Relaxed crystal structures

Mn2Al2Ge (P4/nmm), relaxed in r2SCAN:
{"group": "P4/nmm", "origin": 1, "cell": {"a": 3.942, "c": 9.486}, "sites": [["Mn", "4f", 0, 0, 0.1851], ["Al", "2c", 0, 0.5, 0.0014], ["Al", "2c", 0, 0.5, 0.3725], ["Ge", "2c", 0, 0.5, 0.6371]]}

Mn2Al2Si (P4/nmm), relaxed in r2SCAN:
{"group": "P4/nmm", "origin": 1, "cell": {"a": 3.801, "c": 9.557}, "sites": [["Mn", "4f", 0, 0, 0.192], ["Al", "2c", 0, 0.5, 0.0009], ["Al", "2c", 0, 0.5, 0.3833], ["Si", "2c", 0, 0.5, 0.6423]]}

Mn3Al3Ge (P4/nmm), relaxed in r2SCAN:
{"group": "P4/nmm", "origin": 1, "cell": {"a": 3.936, "c": 13.143}, "sites": [["Mn", "2a", 0, 0, 0], ["Mn", "4f", 0, 0, 0.272], ["Al", "2c", 0, 0.5, 0.137], ["Al", "2c", 0, 0.5, 0.864], ["Al", "2c", 0, 0.5, 0.4083], ["Ge", "2c", 0, 0.5, 0.5994]]}

Mn4Al4Ge (P4/nmm), relaxed in r2SCAN:
{"group": "P4/nmm", "origin": 1, "cell": {"a": 3.935, "c": 16.715}, "sites": [["Mn", "4f", 0, 0, 0.1079], ["Mn", "4f", 0, 0, 0.3207], ["Al", "2c", 0, 0.5, -0.0001], ["Al", "2c", 0, 0.5, 0.2152], ["Al", "2c", 0, 0.5, 0.7857], ["Al", "2c", 0, 0.5, 0.4278], ["Ge", "2c", 0, 0.5, 0.578]]}
